Relaxed structures from a DFT study of an adatom of Li on free-standing monolayer h-BN

They can include metastable forms and reference structures, such as a clean host or a free molecule. Learned potentials proposed many of the starting structures, and made any amorphous part.

A slab (B81LiN81, charge +2, net moment 1 μB), relaxed in r2SCAN+rVV10:
163
Lattice="22.4948 0 0 -11.2474 19.4811 0 0 0 16" pbc="T T F"
B 7.495 0.007 7.029
B 9.992 0.005 6.989
B 12.49 0.005 6.985
B 14.987 0.005 7.012
N 7.492 1.448 7.011
N 9.991 1.448 6.981
N 12.49 1.448 6.98
N 14.989 1.448 7.003
N 17.487 1.448 7.043
B 6.244 2.171 7.019
B 8.742 2.17 6.988
B 11.24 2.169 6.975
B 13.739 2.169 6.986
B 16.237 2.17 7.014
B 18.735 2.171 7.047
N -1.258 3.611 7.036
N 1.242 3.611 7.033
N 3.742 3.611 7.021
N 6.242 3.612 6.998
N 8.741 3.612 6.978
N 11.24 3.612 6.972
N 13.739 3.612 6.981
N 16.238 3.612 7
N 18.738 3.612 7.022
B -0.008 4.334 7.02
B 2.492 4.334 7.014
B 4.993 4.334 6.999
B 7.492 4.334 6.982
B 9.991 4.333 6.974
B 12.49 4.333 6.977
B 14.989 4.333 6.988
B 17.488 4.334 7.003
B 19.987 4.334 7.017
N -2.507 5.776 6.996
N -0.008 5.776 6.996
N 2.492 5.776 6.992
N 4.992 5.776 6.984
N 7.491 5.776 6.978
N 9.99 5.776 6.979
N 12.49 5.776 6.984
N 14.989 5.776 6.988
N 17.488 5.776 6.992
B -1.257 6.498 6.988
B 1.242 6.498 6.986
B 3.742 6.498 6.982
B 6.241 6.498 6.98
B 8.741 6.497 6.982
B 11.24 6.496 6.989
B 13.739 6.496 6.993
B 16.239 6.497 6.991
B 18.738 6.498 6.989
N -3.757 7.941 6.984
N -1.257 7.941 6.976
N 1.242 7.941 6.973
N 3.742 7.941 6.975
N 6.241 7.941 6.982
N 8.741 7.941 6.997
N 11.24 7.94 7.012
N 13.739 7.94 7.012
N 16.238 7.941 6.998
B -2.507 8.662 6.978
B -0.008 8.663 6.971
B 2.492 8.663 6.972
B 4.991 8.662 6.98
B 7.491 8.661 6.997
B 9.99 8.659 7.018
B 12.49 8.658 7.03
B 14.989 8.659 7.016
B 17.489 8.661 6.994
N -5.007 10.105 7.006
N -2.508 10.106 6.978
N -0.008 10.106 6.967
N 2.492 10.106 6.971
N 4.992 10.106 6.987
N 7.492 10.105 7.017
N 14.988 10.105 7.044
B -3.756 10.826 6.995
B -1.257 10.827 6.972
B 1.242 10.827 6.969
B 3.742 10.827 6.981
B 6.241 10.826 7.009
B 8.739 10.823 7.048
B 16.24 10.823 7.036
N -3.758 12.271 7.005
N -1.258 12.271 6.976
N 1.242 12.27 6.972
N 3.742 12.271 6.99
N 6.242 12.271 7.027
B -5.004 12.99 7.038
B -2.506 12.992 6.993
B -0.007 12.992 6.975
B 2.492 12.992 6.983
B 4.991 12.992 7.014
N -2.507 14.436 7.003
N -0.008 14.435 6.979
N 2.492 14.435 6.99
N 4.991 14.435 7.029
B -3.752 15.158 7.034
B -1.256 15.157 6.99
B 1.242 15.157 6.984
B 3.74 15.157 7.011
N -3.756 16.6 7.043
N -1.257 16.6 6.993
N 1.242 16.6 6.987
N 3.741 16.6 7.016
B -2.504 17.323 7.013
B -0.007 17.322 6.986
B 2.491 17.321 6.998
B 4.988 17.323 7.043
N -2.506 18.765 7.009
N -0.007 18.764 6.984
N 2.492 18.764 6.997
N 4.99 18.765 7.04
B 2.499 0.014 7.126
B 4.999 0.009 7.092
B 17.484 0.007 7.063
B 19.98 0.009 7.12
B 22.481 0.014 7.137
N -0.009 1.447 7.093
N 2.493 1.447 7.083
N 4.992 1.447 7.054
N 19.987 1.447 7.081
B 1.242 2.172 7.067
B 3.745 2.172 7.052
B 21.234 2.172 7.07
N 9.991 10.105 7.051
N 12.49 10.104 7.073
B 11.24 10.818 7.088
B 13.74 10.818 7.083
N -6.257 12.27 7.059
N 8.741 12.269 7.078
N 11.241 12.269 7.147
N 13.739 12.269 7.139
B 7.488 12.99 7.062
B 9.985 12.981 7.122
B 14.994 12.981 7.106
N -7.503 14.433 7.128
N -5.006 14.436 7.059
N 7.49 14.436 7.089
N 9.988 14.433 7.147
B -6.245 15.157 7.107
B 6.237 15.158 7.065
B 8.729 15.157 7.134
N -6.256 16.6 7.142
N 6.241 16.6 7.077
B -4.998 17.325 7.085
B 7.482 17.325 7.118
N -10.005 18.767 7.15
N -5.005 18.765 7.074
N 7.489 18.765 7.109
B 12.49 12.971 7.194
B -8.735 15.144 7.187
B 11.22 15.144 7.198
N 8.74 16.6 7.172
B -10.005 17.344 7.2
B -7.488 17.331 7.198
B 9.973 17.331 7.22
N -7.504 18.763 7.151
N 9.989 18.763 7.173
N 12.49 14.439 7.296
N -8.759 16.596 7.299
N 11.245 16.596 7.311
Li 12.499 15.877 9.033

A slab (B81LiN81, charge +1), relaxed in r2SCAN+rVV10:
163
Lattice="22.4948 0 0 -11.2474 19.4811 0 0 0 16" pbc="T T F"
N 0 10.101 7.045
N 2.5 10.101 7.049
B -1.25 10.823 7.047
B 1.25 10.823 7.045
N -1.25 12.266 7.046
N 1.25 12.266 7.044
B 0 12.987 7.045
B 2.499 12.987 7.048
N 0 14.431 7.049
B 5.009 0.005 7.12
B 7.504 0.002 7.084
B 9.999 0.001 7.069
B 12.496 0.001 7.067
B 14.992 0.002 7.081
B 17.486 0.005 7.119
N 0 1.446 7.123
N 5 1.444 7.118
N 7.499 1.444 7.087
N 9.998 1.443 7.071
N 12.497 1.443 7.069
N 14.996 1.444 7.083
N 17.495 1.444 7.116
B -1.257 2.175 7.12
B 1.257 2.175 7.12
B 3.759 2.171 7.121
B 6.255 2.168 7.096
B 8.751 2.166 7.077
B 11.248 2.166 7.069
B 13.744 2.166 7.074
B 16.24 2.168 7.093
B 18.736 2.171 7.12
N -1.251 3.607 7.096
N 1.251 3.607 7.096
N 3.751 3.607 7.098
N 6.25 3.608 7.088
N 8.749 3.608 7.076
N 11.248 3.608 7.07
N 13.746 3.608 7.073
N 16.245 3.608 7.084
N 18.745 3.607 7.096
B -2.504 4.334 7.088
B 0 4.334 7.084
B 2.504 4.334 7.089
B 5.004 4.332 7.086
B 7.502 4.33 7.079
B 9.999 4.329 7.072
B 12.496 4.329 7.07
B 14.993 4.33 7.075
B 17.491 4.332 7.084
N -2.5 5.771 7.073
N 0 5.77 7.069
N 2.501 5.771 7.073
N 5 5.772 7.075
N 7.499 5.772 7.075
N 9.998 5.772 7.073
N 12.497 5.772 7.071
N 14.996 5.772 7.072
N 17.495 5.772 7.073
B -3.752 6.495 7.069
B -1.251 6.495 7.065
B 1.251 6.495 7.064
B 3.752 6.495 7.069
B 6.251 6.494 7.072
B 8.75 6.493 7.074
B 11.248 6.492 7.073
B 13.746 6.493 7.071
B 16.244 6.494 7.07
N -3.75 7.936 7.062
N -1.25 7.935 7.056
N 1.25 7.935 7.055
N 3.75 7.936 7.061
N 6.25 7.936 7.069
N 8.749 7.936 7.075
N 11.248 7.936 7.078
N 13.747 7.936 7.074
N 16.246 7.936 7.069
B -5 8.657 7.064
B -2.5 8.658 7.056
B 0 8.659 7.051
B 2.5 8.658 7.054
B 5 8.657 7.062
B 7.499 8.656 7.072
B 9.998 8.654 7.08
B 12.497 8.654 7.08
B 14.996 8.656 7.072
N -4.999 10.101 7.063
N -2.5 10.101 7.052
N 5 10.101 7.06
N 7.499 10.1 7.075
N 9.998 10.1 7.089
N 12.497 10.1 7.089
N 14.996 10.1 7.076
B -6.248 10.819 7.07
B -3.749 10.822 7.056
B 3.749 10.822 7.053
B 6.249 10.819 7.068
B 8.748 10.817 7.086
B 11.248 10.815 7.098
B 13.747 10.817 7.087
N -6.249 12.265 7.074
N -3.75 12.266 7.057
N 3.75 12.266 7.053
N 6.25 12.265 7.071
N 8.749 12.265 7.097
N 11.248 12.264 7.118
N 13.746 12.265 7.098
B -7.496 12.981 7.088
B -4.997 12.985 7.065
B -2.499 12.987 7.051
B 4.998 12.985 7.062
B 7.497 12.981 7.087
B 9.997 12.976 7.121
B 12.498 12.976 7.121
N -7.499 14.429 7.093
N -5 14.431 7.067
N -2.5 14.431 7.055
N 2.5 14.431 7.052
N 5 14.431 7.065
N 7.499 14.429 7.094
B -8.742 15.14 7.118
B -6.244 15.149 7.081
B 6.244 15.149 7.081
B 8.742 15.14 7.118
B -3.747 15.152 7.063
B -1.249 15.152 7.054
B 1.249 15.152 7.052
B 3.747 15.152 7.061
N -8.745 16.593 7.12
N -6.248 16.596 7.093
N -3.749 16.596 7.071
N -1.25 16.596 7.06
N 1.25 16.596 7.058
N 3.749 16.596 7.069
N 6.249 16.596 7.093
N 8.745 16.593 7.121
B -7.485 17.317 7.117
B -4.992 17.318 7.086
B -2.496 17.318 7.067
B 0 17.317 7.06
B 2.497 17.318 7.065
B 4.992 17.318 7.085
B 7.485 17.317 7.118
N -4.998 18.761 7.096
N -2.499 18.76 7.073
N 0 18.76 7.065
N 2.499 18.76 7.07
N 4.999 18.761 7.094
B 0 0.025 7.161
B 2.518 0.011 7.19
B 19.977 0.011 7.19
N 2.5 1.442 7.153
N 19.995 1.442 7.153
N 9.999 14.43 7.152
N 12.496 14.43 7.152
B 11.248 15.13 7.189
B -9.976 17.304 7.16
B 9.976 17.304 7.16
N -7.498 18.76 7.151
N 7.499 18.76 7.152
N 11.248 16.601 7.267
N -10.003 18.756 7.267
N 10.003 18.756 7.268
Li 11.248 18.037 8.956

A slab (B81LiN81, charge +1), relaxed in r2SCAN+rVV10:
163
Lattice="22.4948 0 0 -11.2474 19.4811 0 0 0 16" pbc="T T F"
B -0.007 0.029 7.127
B 7.496 0.007 7.135
B 9.992 0.006 7.119
B 12.488 0.006 7.098
B 14.984 0.007 7.081
B 17.478 0.009 7.087
B 19.969 0.015 7.144
N 2.493 1.447 7.147
N 4.993 1.448 7.146
N 7.492 1.448 7.134
N 9.991 1.448 7.12
N 12.489 1.448 7.101
N 14.988 1.448 7.085
N 17.487 1.448 7.087
N 19.987 1.447 7.108
N -0.007 1.451 7.089
B 1.25 2.18 7.103
B 3.751 2.175 7.134
B 6.248 2.172 7.135
B 8.744 2.171 7.126
B 11.24 2.17 7.111
B 13.736 2.171 7.094
B 16.232 2.173 7.083
B 18.729 2.175 7.086
B 21.23 2.18 7.084
N -1.258 3.612 7.072
N 1.244 3.612 7.087
N 3.743 3.612 7.115
N 6.242 3.612 7.127
N 8.741 3.612 7.125
N 11.24 3.612 7.114
N 13.739 3.612 7.099
N 16.238 3.612 7.085
N 18.737 3.612 7.076
B -0.007 4.339 7.074
B 2.497 4.338 7.097
B 4.996 4.336 7.116
B 7.494 4.335 7.124
B 9.992 4.334 7.12
B 12.489 4.334 7.109
B 14.986 4.335 7.094
B 17.484 4.337 7.081
B 19.983 4.338 7.073
N -2.508 5.776 7.078
N -0.007 5.775 7.076
N 2.493 5.776 7.092
N 4.993 5.776 7.109
N 7.492 5.776 7.12
N 9.991 5.776 7.122
N 12.489 5.776 7.115
N 14.988 5.776 7.101
N 17.488 5.776 7.087
B -1.258 6.5 7.08
B 1.244 6.5 7.085
B 3.744 6.5 7.099
B 6.244 6.498 7.112
B 8.742 6.497 7.121
B 11.24 6.497 7.121
B 13.738 6.497 7.112
B 16.237 6.498 7.098
B 18.736 6.5 7.087
N -3.757 7.94 7.098
N -1.257 7.94 7.091
N 1.243 7.94 7.09
N 3.743 7.94 7.097
N 6.242 7.94 7.108
N 8.741 7.94 7.12
N 11.24 7.94 7.126
N 13.739 7.94 7.12
N 16.238 7.94 7.109
B -2.508 8.663 7.1
B -0.007 8.663 7.093
B 2.493 8.663 7.094
B 4.993 8.662 7.101
B 7.492 8.66 7.113
B 9.991 8.659 7.125
B 12.49 8.659 7.127
B 14.988 8.66 7.12
B 17.488 8.662 7.109
N -5.007 10.105 7.121
N -2.507 10.105 7.111
N -0.007 10.105 7.101
N 2.493 10.105 7.095
N 4.992 10.105 7.097
N 7.492 10.105 7.11
N 9.991 10.104 7.128
N 12.49 10.104 7.136
N 14.989 10.105 7.13
B -3.756 10.826 7.12
B -1.257 10.827 7.109
B 1.242 10.827 7.099
B 3.742 10.826 7.094
B 6.241 10.824 7.099
B 8.74 10.821 7.117
B 11.24 10.819 7.137
B 13.74 10.821 7.136
B 16.239 10.824 7.129
N -6.257 12.269 7.136
N -3.757 12.27 7.128
N -1.257 12.27 7.116
N 1.243 12.27 7.101
N 3.743 12.27 7.09
N 6.242 12.269 7.093
N 8.741 12.269 7.116
N 11.24 12.268 7.147
N 13.739 12.269 7.144
B -5.005 12.989 7.133
B -2.506 12.991 7.124
B -0.007 12.992 7.109
B 2.491 12.991 7.093
B 4.99 12.989 7.085
B 7.489 12.985 7.098
B 9.989 12.98 7.135
B 14.991 12.985 7.14
N -7.506 14.434 7.14
N -5.007 14.435 7.135
N -2.507 14.435 7.128
N -0.007 14.435 7.111
N 2.493 14.435 7.09
N 4.993 14.435 7.077
N 7.492 14.434 7.088
N 9.991 14.434 7.148
B 8.735 15.144 7.103
B 13.746 15.144 7.143
B -6.251 15.153 7.136
B -3.754 15.156 7.133
B -1.256 15.157 7.12
B 1.242 15.157 7.099
B 3.739 15.156 7.08
B 6.237 15.153 7.075
N -8.752 16.597 7.132
N -6.255 16.6 7.14
N -3.756 16.6 7.136
N -1.257 16.6 7.12
N 1.242 16.6 7.098
N 3.742 16.6 7.078
N 6.241 16.6 7.072
N 8.738 16.597 7.089
B -9.984 17.308 7.149
B -7.492 17.322 7.143
B -4.999 17.322 7.14
B -2.504 17.322 7.128
B -0.007 17.322 7.109
B 2.489 17.322 7.087
B 4.985 17.322 7.074
B 7.478 17.321 7.084
B 9.969 17.308 7.127
N -5.006 18.765 7.143
N -2.506 18.765 7.129
N -0.007 18.765 7.109
N 2.492 18.765 7.087
N 4.991 18.765 7.076
N 7.491 18.765 7.108
B 2.51 0.015 7.186
B 5.002 0.009 7.151
B 12.491 12.98 7.151
N 12.489 14.434 7.168
B 11.24 15.135 7.186
N 11.239 16.606 7.247
N -10.011 18.761 7.247
N -7.506 18.765 7.167
N 9.995 18.761 7.224
Li 11.226 18.049 8.928

A slab (B81LiN81, net moment 1 μB), relaxed in r2SCAN+rVV10:
163
Lattice="22.4948 0 0 -11.2474 19.4811 0 0 0 16" pbc="T T F"
B 0.002 0.001 6.277
B 2.5 0.001 6.291
B 4.999 0 6.302
B 7.499 0 6.307
B 9.998 0 6.309
B 12.497 0 6.307
B 14.996 0 6.302
B 17.495 0.001 6.291
B 19.994 0.001 6.277
N 0 1.443 6.282
N 2.5 1.443 6.294
N 4.999 1.443 6.302
N 7.498 1.443 6.307
N 9.998 1.443 6.309
N 12.497 1.443 6.307
N 14.997 1.443 6.303
N 17.496 1.443 6.294
N 19.995 1.443 6.282
B -1.25 2.165 6.286
B 1.251 2.165 6.291
B 3.75 2.165 6.3
B 6.249 2.165 6.306
B 8.748 2.165 6.309
B 11.247 2.165 6.309
B 13.747 2.165 6.306
B 16.246 2.165 6.3
B 18.745 2.165 6.291
N -1.25 3.608 6.294
N 1.25 3.608 6.297
N 3.749 3.608 6.303
N 6.249 3.608 6.307
N 8.748 3.608 6.309
N 11.248 3.608 6.309
N 13.747 3.608 6.307
N 16.246 3.608 6.303
N 18.746 3.608 6.297
B -2.499 4.329 6.298
B 0 4.329 6.298
B 2.5 4.329 6.302
B 4.999 4.329 6.306
B 7.498 4.329 6.309
B 9.998 4.329 6.31
B 12.497 4.329 6.309
B 14.997 4.329 6.306
B 17.496 4.329 6.302
N -2.499 5.772 6.303
N 0 5.772 6.303
N 2.5 5.772 6.305
N 4.999 5.772 6.307
N 7.498 5.772 6.309
N 9.998 5.772 6.31
N 12.497 5.772 6.309
N 14.997 5.772 6.308
N 17.496 5.772 6.305
B -3.749 6.494 6.306
B -1.25 6.494 6.305
B 1.25 6.494 6.305
B 3.749 6.494 6.307
B 6.249 6.494 6.309
B 8.748 6.494 6.31
B 11.248 6.494 6.31
B 13.747 6.494 6.309
B 16.246 6.494 6.308
N -3.749 7.937 6.308
N -1.25 7.937 6.307
N 1.25 7.937 6.308
N 3.749 7.937 6.308
N 6.249 7.937 6.309
N 8.748 7.937 6.309
N 11.248 7.937 6.309
N 13.747 7.937 6.309
N 16.246 7.937 6.309
B -4.999 8.658 6.309
B -2.499 8.658 6.309
B 0 8.658 6.308
B 2.5 8.658 6.308
B 4.999 8.658 6.309
B 7.498 8.658 6.309
B 9.998 8.658 6.309
B 12.497 8.658 6.309
B 14.997 8.658 6.309
N -4.999 10.101 6.309
N -2.499 10.101 6.31
N 0 10.101 6.31
N 2.5 10.101 6.309
N 4.999 10.101 6.308
N 7.498 10.101 6.307
N 9.998 10.101 6.307
N 12.497 10.101 6.308
N 14.997 10.101 6.309
B -6.248 10.823 6.309
B -3.749 10.823 6.31
B -1.25 10.823 6.31
B 1.25 10.823 6.31
B 3.749 10.823 6.309
B 6.249 10.823 6.307
B 8.748 10.823 6.306
B 11.248 10.823 6.306
B 13.747 10.823 6.307
N -6.248 12.266 6.308
N -3.749 12.266 6.31
N -1.25 12.266 6.31
N 1.25 12.266 6.31
N 3.749 12.266 6.308
N 6.249 12.266 6.305
N 8.748 12.266 6.303
N 11.248 12.266 6.303
N 13.747 12.266 6.305
B -7.498 12.987 6.306
B -4.999 12.988 6.308
B -2.499 12.988 6.31
B 0 12.988 6.31
B 2.5 12.988 6.308
B 4.999 12.987 6.305
B 7.498 12.987 6.302
B 9.998 12.987 6.301
B 12.497 12.987 6.302
N -7.498 14.431 6.303
N -4.999 14.431 6.307
N -2.499 14.431 6.31
N 0 14.431 6.31
N 2.5 14.431 6.307
N 4.999 14.431 6.303
N 7.498 14.43 6.298
N 9.998 14.43 6.294
N 12.497 14.43 6.298
B -8.748 15.152 6.298
B -6.248 15.152 6.305
B -3.749 15.152 6.308
B -1.25 15.152 6.31
B 1.25 15.152 6.308
B 3.749 15.152 6.305
B 6.249 15.152 6.299
B 8.748 15.151 6.292
B 11.248 15.151 6.292
N -8.748 16.595 6.294
N -6.249 16.595 6.303
N -3.749 16.595 6.307
N -1.25 16.595 6.309
N 1.25 16.595 6.308
N 3.749 16.595 6.303
N 6.249 16.595 6.294
N 8.748 16.595 6.282
N 11.248 16.595 6.283
B -9.997 17.316 6.286
B -7.498 17.317 6.298
B -4.999 17.317 6.305
B -2.499 17.317 6.308
B 0 17.317 6.308
B 2.5 17.317 6.305
B 4.999 17.317 6.298
B 7.498 17.316 6.286
B 9.998 17.314 6.277
N -9.997 18.76 6.282
N -7.498 18.76 6.297
N -4.999 18.76 6.305
N -2.499 18.76 6.308
N 0 18.76 6.308
N 2.5 18.76 6.305
N 4.999 18.76 6.297
N 7.498 18.76 6.282
N 9.998 18.76 6.275
Li 10.001 18.761 9.725

A slab (B81LiN81, net moment 1 μB), relaxed in r2SCAN+rVV10:
163
Lattice="22.4948 0 0 -11.2474 19.4811 0 0 0 16" pbc="T T F"
B 5 0.001 6.745
B 7.499 0 6.743
B 9.998 0 6.741
B 12.497 0 6.738
B 14.996 0.001 6.736
B 17.492 0.002 6.74
N 5 1.443 6.746
N 7.499 1.443 6.743
N 9.998 1.443 6.741
N 12.497 1.443 6.739
N 14.996 1.443 6.737
N 17.496 1.443 6.74
B 3.751 2.166 6.749
B 6.25 2.165 6.745
B 8.749 2.165 6.743
B 11.248 2.165 6.741
B 13.746 2.165 6.739
B 16.245 2.166 6.74
B 18.742 2.167 6.747
N 3.75 3.608 6.748
N 6.249 3.608 6.745
N 8.748 3.608 6.743
N 11.248 3.608 6.741
N 13.747 3.608 6.74
N 16.246 3.608 6.74
N 18.745 3.607 6.745
B 2.501 4.33 6.75
B 5 4.33 6.747
B 7.499 4.329 6.745
B 9.998 4.329 6.742
B 12.497 4.329 6.741
B 14.996 4.33 6.741
B 17.495 4.33 6.744
N -2.499 5.772 6.749
N 2.5 5.772 6.749
N 4.999 5.772 6.746
N 7.499 5.772 6.744
N 9.998 5.772 6.742
N 12.497 5.772 6.741
N 14.997 5.772 6.741
N 17.496 5.772 6.744
B -3.749 6.494 6.747
B 1.25 6.494 6.75
B 3.75 6.494 6.747
B 6.249 6.494 6.745
B 8.748 6.494 6.742
B 11.248 6.494 6.741
B 13.747 6.494 6.741
B 16.246 6.494 6.743
N -3.749 7.936 6.747
N -1.249 7.936 6.749
N 1.25 7.936 6.748
N 3.75 7.937 6.745
N 6.249 7.937 6.742
N 8.748 7.937 6.74
N 11.248 7.937 6.74
N 13.747 7.937 6.741
N 16.246 7.937 6.743
B -4.999 8.658 6.745
B -2.499 8.658 6.748
B 0 8.658 6.748
B 2.5 8.658 6.746
B 4.999 8.658 6.743
B 7.499 8.658 6.74
B 9.998 8.658 6.739
B 12.497 8.658 6.74
B 14.997 8.658 6.742
N -4.999 10.101 6.744
N -2.499 10.101 6.747
N 0 10.101 6.747
N 2.5 10.101 6.744
N 4.999 10.101 6.74
N 7.499 10.101 6.737
N 9.998 10.101 6.736
N 12.497 10.101 6.737
N 14.997 10.101 6.74
B -6.248 10.823 6.742
B -3.749 10.823 6.745
B -1.249 10.823 6.747
B 1.25 10.823 6.745
B 3.75 10.823 6.742
B 6.249 10.822 6.738
B 8.748 10.822 6.736
B 11.248 10.822 6.736
B 13.747 10.822 6.739
N -6.249 12.266 6.741
N -3.749 12.266 6.744
N -1.249 12.266 6.745
N 1.25 12.266 6.743
N 3.75 12.266 6.739
N 6.249 12.266 6.735
N 8.748 12.265 6.733
N 11.248 12.265 6.734
N 13.747 12.266 6.737
B -7.498 12.987 6.739
B -4.999 12.987 6.743
B -2.499 12.987 6.744
B 0 12.987 6.744
B 2.5 12.987 6.741
B 4.999 12.987 6.736
B 7.499 12.986 6.733
B 9.998 12.985 6.734
B 12.497 12.986 6.736
N -7.499 14.431 6.74
N -4.999 14.431 6.742
N -2.499 14.431 6.743
N 0 14.431 6.742
N 2.5 14.431 6.739
N 5 14.431 6.734
N 7.499 14.43 6.731
N 9.998 14.43 6.734
N 12.497 14.43 6.736
B 8.748 15.148 6.736
B 11.248 15.148 6.74
B -8.748 15.151 6.741
B -6.248 15.152 6.742
B -3.749 15.152 6.742
B -1.249 15.152 6.742
B 1.25 15.152 6.74
B 3.75 15.152 6.737
B 6.249 15.151 6.734
N -8.748 16.595 6.744
N -6.249 16.595 6.742
N -3.749 16.595 6.742
N -1.249 16.595 6.741
N 1.25 16.595 6.738
N 3.75 16.595 6.735
N 6.249 16.595 6.734
N 8.748 16.594 6.744
N 11.248 16.594 6.75
B -7.497 17.317 6.745
B -4.998 17.317 6.742
B -2.499 17.317 6.742
B 0 17.317 6.74
B 2.5 17.317 6.737
B 4.998 17.317 6.735
B 7.496 17.315 6.745
N -7.498 18.76 6.744
N -4.998 18.76 6.743
N -2.499 18.76 6.741
N 0 18.76 6.739
N 2.5 18.76 6.736
N 4.999 18.76 6.734
N 7.498 18.76 6.746
B 0.01 0.005 6.783
B 2.504 0.002 6.751
B 19.986 0.005 6.777
N 0.001 1.443 6.76
N 2.5 1.443 6.75
N 19.995 1.443 6.755
B -1.249 2.167 6.76
B 1.254 2.167 6.754
N -1.249 3.607 6.753
N 1.251 3.608 6.75
B -2.5 4.33 6.75
B 0.001 4.33 6.753
N 0 5.772 6.751
B -1.249 6.494 6.75
B -9.995 17.315 6.754
B 9.998 17.305 6.775
N -9.997 18.76 6.757
N 9.998 18.759 6.868
Li 9.993 18.75 9.269

A slab (B81LiN81, charge +1), relaxed in HSE06:
163
Lattice="22.4557 0 0 -11.2278 19.4472 0 0 0 16" pbc="T T F"
B 0 0.025 7.137
B 5 0.005 7.13
B 7.49 0.003 7.117
B 9.982 0.002 7.116
B 12.474 0.002 7.115
B 14.965 0.003 7.114
B 17.456 0.005 7.126
N 0 1.444 7.105
N 2.496 1.44 7.147
N 4.991 1.441 7.134
N 7.486 1.441 7.125
N 9.981 1.441 7.123
N 12.475 1.441 7.121
N 14.97 1.441 7.12
N 17.464 1.441 7.128
N 19.96 1.44 7.143
B -1.255 2.172 7.111
B 1.255 2.172 7.113
B 3.752 2.167 7.131
B 6.244 2.164 7.128
B 8.736 2.163 7.126
B 11.228 2.162 7.124
B 13.72 2.163 7.122
B 16.212 2.164 7.121
B 18.704 2.167 7.125
N -1.249 3.601 7.099
N 1.249 3.601 7.103
N 3.744 3.601 7.12
N 6.239 3.602 7.128
N 8.734 3.602 7.13
N 11.228 3.602 7.129
N 13.722 3.602 7.125
N 16.217 3.602 7.119
N 18.712 3.601 7.111
B -2.5 4.326 7.102
B 0 4.327 7.095
B 2.5 4.327 7.109
B 4.995 4.325 7.122
B 7.489 4.323 7.129
B 9.982 4.322 7.13
B 12.474 4.322 7.127
B 14.967 4.323 7.12
B 17.461 4.325 7.111
N -2.496 5.761 7.099
N 0 5.761 7.095
N 2.496 5.762 7.107
N 4.991 5.762 7.12
N 7.486 5.762 7.129
N 9.981 5.762 7.131
N 12.475 5.762 7.127
N 14.97 5.762 7.118
N 17.465 5.762 7.107
B -3.745 6.484 7.101
B -1.249 6.484 7.096
B 1.249 6.485 7.101
B 3.745 6.484 7.113
B 6.24 6.483 7.123
B 8.734 6.482 7.129
B 11.228 6.481 7.129
B 13.722 6.482 7.121
B 16.216 6.483 7.111
N -3.743 7.922 7.1
N -1.248 7.922 7.098
N 1.248 7.922 7.103
N 3.743 7.922 7.113
N 6.239 7.922 7.122
N 8.733 7.922 7.128
N 11.228 7.922 7.127
N 13.723 7.922 7.119
N 16.217 7.922 7.108
B -4.991 8.643 7.102
B -2.496 8.644 7.098
B 0 8.644 7.1
B 2.496 8.644 7.107
B 4.991 8.643 7.116
B 7.486 8.641 7.123
B 9.981 8.639 7.127
B 12.475 8.639 7.122
B 14.97 8.641 7.111
N -4.991 10.083 7.099
N -2.496 10.083 7.098
N 0 10.083 7.101
N 2.496 10.083 7.107
N 4.991 10.083 7.113
N 7.486 10.083 7.119
N 9.981 10.082 7.126
N 12.475 10.082 7.121
N 14.97 10.083 7.107
B -6.237 10.801 7.1
B -3.743 10.803 7.096
B -1.248 10.804 7.099
B 1.248 10.804 7.103
B 3.743 10.803 7.108
B 6.238 10.801 7.113
B 8.733 10.798 7.12
B 11.228 10.797 7.125
B 13.723 10.798 7.112
N -6.239 12.244 7.097
N -3.743 12.245 7.094
N -1.248 12.245 7.098
N 1.248 12.245 7.103
N 3.744 12.245 7.104
N 6.239 12.244 7.108
N 8.734 12.243 7.119
N 11.228 12.243 7.131
N 13.722 12.243 7.112
B -7.483 12.958 7.101
B -4.989 12.963 7.092
B -2.494 12.964 7.095
B 0 12.965 7.1
B 2.495 12.964 7.102
B 4.989 12.963 7.102
B 7.483 12.958 7.109
B 9.98 12.954 7.13
B 12.476 12.954 7.127
N -7.486 14.404 7.098
N -4.991 14.406 7.09
N -2.496 14.406 7.096
N 0 14.406 7.1
N 2.496 14.406 7.101
N 4.991 14.406 7.097
N 7.486 14.404 7.103
N 9.981 14.405 7.146
N 12.474 14.405 7.144
B -8.727 15.114 7.111
B -6.233 15.123 7.092
B -3.74 15.125 7.094
B -1.247 15.126 7.099
B 1.247 15.126 7.101
B 3.74 15.125 7.099
B 6.233 15.123 7.096
B 8.727 15.114 7.113
N -8.73 16.564 7.104
N -6.237 16.567 7.099
N -3.743 16.567 7.1
N -1.248 16.567 7.103
N 1.248 16.567 7.104
N 3.743 16.567 7.102
N 6.238 16.567 7.101
N 8.73 16.564 7.105
B -9.959 17.274 7.137
B -7.472 17.287 7.112
B -4.983 17.288 7.104
B -2.492 17.288 7.104
B 0 17.287 7.106
B 2.492 17.288 7.105
B 4.984 17.288 7.104
B 7.472 17.287 7.111
B 9.959 17.274 7.137
N -7.486 18.728 7.146
N -4.99 18.728 7.116
N -2.495 18.728 7.112
N 0 18.728 7.112
N 2.495 18.728 7.111
N 4.99 18.728 7.113
N 7.486 18.728 7.143
B 2.513 0.011 7.177
B 19.942 0.011 7.175
B 11.228 15.104 7.176
N 11.228 16.573 7.245
N -9.986 18.723 7.245
N 9.986 18.723 7.244
Li 11.228 18.006 8.91
